Relaxed structures: CuGa3P2Se2

The amount of Si in CuGa3P2Se2 was varied, by putting it in place of one P atom in cells of 32 and 16 atoms. In each cell the atoms and the lattice relaxed.

Si substituting for P in CuGa3P2Se2 (P-4m2), 12.5% Si, relaxed in r2SCAN:
32
Lattice="0 7.7969 0 -7.7639 0 0 3.882 3.8985 11.1757" pbc="T T T"
Cu 0 3.918 0.035
Cu 0 7.777 0.035
Se -5.796 3.915 1.391
Se -1.968 3.915 1.391
Se -5.796 7.78 1.391
Se -1.968 7.78 1.391
Ga -5.841 1.949 2.885
Ga -1.923 1.949 2.885
Ga -5.832 5.848 2.902
Ga -1.932 5.848 2.902
P -3.882 1.949 4.203
Si 0 1.949 4.239
P -3.882 5.848 4.232
P 0 5.848 4.255
Ga -3.882 3.891 5.581
Ga 0 3.888 5.586
Ga -3.882 7.805 5.581
Ga 0 7.807 5.586
P -1.948 3.92 6.958
P 1.948 3.92 6.958
P -1.948 7.775 6.958
P 1.948 7.775 6.958
Ga -1.972 5.848 8.307
Ga 1.972 5.848 8.307
Ga -1.954 9.746 8.255
Ga 1.954 9.746 8.255
Se 0 9.746 9.727
Se -3.882 5.848 9.836
Se 0 5.848 9.773
Se -3.882 9.746 9.768
Cu 0 7.813 11.139
Cu 0 11.679 11.139

Si substituting for P in CuGa3P2Se2 (P-4m2), 12.5% Si, relaxed in PBEsol:
32
Lattice="0 7.7748 0 -7.738 0 0 3.869 3.8874 11.1128" pbc="T T T"
Cu 0 3.91 0.032
Cu 0 7.753 0.032
Se -5.776 3.904 1.359
Se -1.962 3.904 1.359
Se -5.776 7.758 1.359
Se -1.962 7.758 1.359
Ga -5.822 1.944 2.854
Ga -1.916 1.944 2.854
Ga -5.813 5.831 2.876
Ga -1.925 5.831 2.876
P -3.869 1.944 4.174
Si 0 1.944 4.213
P -3.869 5.831 4.204
P 0 5.831 4.229
Ga -3.869 3.879 5.548
Ga -3.869 7.783 5.548
Ga 0 3.88 5.558
Ga 0 7.783 5.558
P -1.942 3.91 6.924
P 1.942 3.91 6.924
P -1.942 7.752 6.924
P 1.942 7.752 6.924
Ga -1.949 9.718 8.218
Ga 1.949 9.718 8.218
Ga -1.969 5.831 8.274
Ga 1.969 5.831 8.274
Se 0 5.831 9.743
Se -3.869 9.718 9.74
Se 0 9.718 9.695
Se -3.869 5.831 9.812
Cu 0 7.791 11.07
Cu 0 11.645 11.07

Si substituting for P in CuGa3P2Se2 (P-4m2), 25% Si, relaxed in r2SCAN:
16
Lattice="-3.8841 3.9078 0 -3.8841 -3.9078 0 3.8841 0 11.2165" pbc="T T T"
Se -5.826 0 1.385
Se -1.942 0 1.385
Ga -1.947 -1.954 2.915
Ga -1.937 1.954 2.915
Si -3.884 -1.954 4.262
P -3.884 1.954 4.25
Ga -3.884 0 5.601
Ga 0 0 5.601
P -1.942 0 6.992
P 1.942 0 6.992
Ga -1.963 -1.954 8.302
Ga -1.921 1.954 8.302
Se 0 -1.954 9.787
Se 0 1.954 9.835
Cu 0 -3.887 11.211
Cu 0 -0.021 11.211

Si substituting for P in CuGa3P2Se2 (P-4m2), 25% Si, relaxed in PBEsol:
16
Lattice="-3.8714 3.8965 0 -3.8714 -3.8965 0 3.8714 0 11.1462" pbc="T T T"
Se -5.807 0 1.353
Se -1.936 0 1.353
Ga -1.94 -1.948 2.881
Ga -1.931 1.948 2.881
Si -3.871 -1.948 4.232
P -3.871 1.948 4.218
Ga -3.871 0.004 5.569
Ga 0 -0.004 5.569
P -1.936 0 6.953
P 1.936 0 6.953
Ga -1.959 -1.948 8.265
Ga -1.913 1.948 8.265
Se 0 -1.948 9.751
Se 0 1.948 9.803
Cu 0 -3.875 11.136
Cu 0 -0.021 11.136
